Relaxed surfaces of Y4AsGaO10 (Cc)

Miller indices refer to the conventional cell with roughly a = 14.9 Å, b = 6.9 Å, c = 10.5 Å, beta = 121.9°. A slab's termination, or an adsorbate's site, needn't be the most stable one. Unless it was free, the lattice is the bulk crystal's, which may come from another functional.

A (110) slab (4 As, 4 Ga, 40 O and 16 Y atoms), relaxed in r2SCAN with the first 24 atoms held:
64
Lattice="8.2221 0 0 -3.1992 9.1915 0 0 0 26.4541" pbc="T T F"
O -1.373 8.067 10.898
Y 5.087 6.939 11.445
As 1.768 5.55 11.505
O -0.41 2.212 11.643
Y 0.426 8.88 11.757
Y 3.846 3.118 11.903
O 5.689 4.481 12.088
O 5.287 1.295 12.311
O 1.76 6.994 12.362
O 1.955 4.269 12.571
As 6.912 1.263 12.697
O 4.375 8.915 12.765
O 2.887 2.134 13.689
O 5.396 6.731 13.695
Ga 6.202 5.074 13.785
O 0.082 8.413 13.918
O -0.232 4.977 14.107
O 7.26 1.811 14.269
Y 1.073 3.165 14.609
Y 1.148 6.628 14.597
Ga 3.162 0.767 14.897
O 5.266 4.105 15.028
Y 4.896 8.512 14.982
O 3.052 7.39 15.554
O 0.133 5.42 7.67
O 2.743 3.446 7.837
O 5.638 0.677 7.889
Ga 1.019 3.931 7.986
O 3.02 6.751 7.952
O 2.106 0.047 8.318
Y 3.798 1.494 8.635
Y 4.081 5.07 8.588
Ga 2.841 8.341 8.798
Y -0.52 7.16 8.912
O 0.104 2.734 8.973
O 5.945 5.826 9.486
O 4.879 3.184 9.708
O 1.204 8.346 9.745
Y 0.802 0.803 9.892
O 4.228 8.475 10.003
Y 6.863 3.892 10.25
O 0.431 5.435 10.513
O 2.836 1.536 10.711
O 3.263 5.429 10.684
O 1.469 0.859 15.668
O 2.04 4.742 15.76
O 4.6 0.815 16.01
Y 6.089 2.448 16.216
Y 4.03 5.474 16.396
O 5.777 6.983 16.572
O 0.329 7.12 16.711
O -0.006 3.086 16.783
O 7.217 0.427 17.048
Y 2.246 8.395 17.414
As -1.135 7.114 17.64
Y 0.888 1.222 17.677
O 4.7 3.625 17.669
Y 1.08 4.843 17.768
O 2.702 6.253 18.062
O -0.874 5.734 18.55
O -1.282 8.559 18.459
O 2.243 2.873 18.566
O 4.543 1.128 18.668
As 3.973 2.705 18.953

A (10-1) slab (4 As, 4 Ga, 40 O and 16 Y atoms), relaxed in r2SCAN with the first 22 atoms held:
64
Lattice="6.8663 0 0 0 12.9532 0 0 0 25.1449" pbc="T T F"
Ga 6.234 1.562 11.292
O 0.666 5.421 11.291
Ga 4.065 8.039 11.292
O 2.767 11.897 11.291
Y 5.232 5.114 11.82
Y 5.068 11.59 11.82
O 0.003 0.013 12.066
O 3.43 6.489 12.066
O 5.749 2.95 12.363
O 4.551 9.427 12.363
O 2.409 1.448 12.782
O 1.024 7.925 12.782
O 3.323 4.096 13.033
O 0.11 10.573 13.033
Y 1.683 5.711 13.257
Y 1.75 12.188 13.257
O 6.191 5.359 13.742
O 4.108 11.835 13.742
As 2.755 2.721 13.808
As 0.678 9.197 13.808
Y 5.98 3.119 14.552
Y 4.32 9.595 14.552
O 4.048 5.026 7.462
O 6.252 11.503 7.462
O 4.937 2.323 7.642
O 5.362 8.8 7.642
Y 4.879 0.186 8.303
Y 5.421 6.663 8.303
As 4.344 3.677 8.419
As 5.956 10.153 8.419
O 0.586 6.259 8.621
O 2.847 12.735 8.621
O 2.996 3.257 9.362
O 0.437 9.733 9.362
O 5.499 4.368 9.495
O 4.8 10.844 9.495
Y 0.927 4.249 9.56
Y 2.506 10.725 9.56
O 0.633 2.113 10.044
O 2.8 8.59 10.044
O 4.795 0.783 10.358
O 5.504 7.259 10.358
Y 2.532 1.065 10.484
Y 0.901 7.542 10.484
O 1.381 3.417 14.496
O 2.052 9.893 14.496
O 3.874 2.266 14.949
O 6.426 8.742 14.949
O 1.322 6.377 15.255
O 2.111 12.853 15.255
O 6.229 1.08 15.355
O 4.071 7.556 15.355
Y 5.989 6.408 15.646
Y 4.31 12.884 15.646
O 6.337 4.394 16.327
O 3.962 10.871 16.327
Ga 0.797 0.57 16.473
Ga 2.636 7.046 16.473
Y 1.555 4.013 16.858
Y 1.878 10.49 16.858
O 1.623 1.977 17.241
O 3.084 5.443 17.198
O 1.81 8.453 17.241
O 0.349 11.92 17.198

A (20-1) slab (4 As, 4 Ga, 40 O and 16 Y atoms), relaxed in r2SCAN with the first 32 atoms held:
64
Lattice="6.8663 0 0 3.4331 9.1067 0 0 0 30.3988" pbc="T T F"
O 9.182 8.757 11.8
O 7.532 2.296 12.306
Y 5.232 1.744 12.571
O 5.479 4.344 12.565
Y 7.731 4.502 12.789
As 6.189 7.753 12.865
O 3.323 0.22 12.999
O 2.802 5.584 13.076
O 3.43 2.742 13.549
O 7.275 6.703 13.597
Y 9.413 7.664 13.703
Ga 4.065 4.458 13.782
O 4.826 7.837 13.879
Y 1.683 1.428 14.094
O 6.191 0.863 14.297
O 7.891 3.525 14.949
O 4.551 5.001 15.45
O 9.634 7.646 15.956
O 1.388 0.588 16.214
Y 5.068 7.094 16.22
Y 6.002 0.746 16.438
As 7.544 3.997 16.514
O 6.976 5.57 16.649
O 4.064 1.828 16.726
O 6.458 2.947 17.246
O 6.869 8.092 17.198
Ga 2.801 0.702 17.432
Y 4.32 3.907 17.352
O 2.041 4.081 17.528
Y 8.616 6.778 17.744
O 4.108 6.214 17.946
O 9.275 8.875 18.598
O 3.78 1.14 7.916
O 6.375 6.24 8.757
O 2.806 3.57 8.899
Y 8.527 5.7 9.042
As 3.942 2.288 9.101
O 8.46 7.886 9.122
Y 6.389 8.376 9.209
O 0.894 0.223 9.578
O 5.462 2.917 9.579
O 3.517 6.355 10.039
Y 1.089 2.292 10.217
Ga 9.904 8.171 10.216
Y 5.32 5.204 10.372
O 3.308 1.53 10.507
O 7.599 4.533 10.597
O 5.925 7.301 11.269
O 2.463 1.211 19.116
O 4.17 3.829 19.537
O 6.506 7.066 19.661
Y 2.01 3.222 19.991
As 6.438 0.329 20.086
O 6.903 1.973 20.098
Y 4.56 6.083 20.063
O 8.969 5.616 20.213
O 4.131 8.36 20.712
Y 6.392 9.044 21.007
O 5.129 0.536 21.117
Ga 7.402 6.182 21.084
Y 5.077 2.873 21.237
O 6.145 4.754 21.239
O 3.017 2.286 21.603
O 7.008 7.469 22.275

A (11-1) slab (4 As, 4 Ga, 40 O and 16 Y atoms), relaxed in r2SCAN with the first 24 atoms held:
64
Lattice="8.2221 0 0 -0.3322 9.7267 0 0 0 26.4646" pbc="T T F"
O 1.725 6.213 11.226
Y 2.598 4.1 11.354
Y 6.475 8.903 11.49
O 4.361 5.324 11.625
Ga 3.713 1.185 12.03
O 7.494 3.574 12.106
O 5.502 0.91 12.222
Y 3.298 7.372 12.251
O 2.445 9.38 12.402
Y 6.16 5.428 12.803
O 2.908 2.54 12.988
O 5.387 7.538 13.108
O 7.436 9.422 13.357
Y 6.882 1.899 13.631
O 1.887 4.829 13.615
O 5.816 3.72 14.207
O 7.821 6.344 14.235
Y 1.171 9.665 14.22
O 2.125 7.477 14.28
As 1.225 6.079 14.518
O 0.564 1.902 14.854
Y 6.381 8.025 15.047
Y 2.408 3.137 15.103
O 3.298 0.972 15.386
O 2.272 2.157 7.799
O 4.679 7.184 7.888
Y 1.647 4.314 8.039
O 5.303 0.273 8.402
O 0.408 5.902 8.476
Y 4.257 2.255 8.635
O 2.516 8.856 8.612
As 4.154 8.556 8.705
O 3.533 4.38 9.043
Y 1.449 0.629 9.422
O 6.211 3.521 9.543
Y 5.248 5.772 9.59
O 0.816 3.45 9.894
Ga 0.373 6.781 10.085
O 0.038 8.602 10.103
O 4.538 8.027 10.324
O 7.685 1.326 10.447
O 3.161 1.768 10.353
As 7.512 2.999 10.515
O 6.912 6.337 10.864
O 6.065 0.973 15.564
O 5.336 6.137 15.685
O -0.043 8.988 15.934
Ga 5.735 4.363 15.956
O 1.614 5.453 16.037
O 4.525 8.562 16.349
As 4.607 0.501 16.367
O 4.023 3.857 16.51
Y 7.971 1.563 16.975
O 7.045 3.748 17.093
Y 3.508 6.523 17.176
O 1.517 2.867 17.289
O 2.082 7.853 17.686
Ga 0.353 8.407 17.747
O 4.553 1.226 17.863
Y 0.449 5.083 17.913
O 7.604 6.841 17.859
Y 3.281 3.083 18.333
O 0.18 0.247 18.508
O 2.622 5.074 18.683
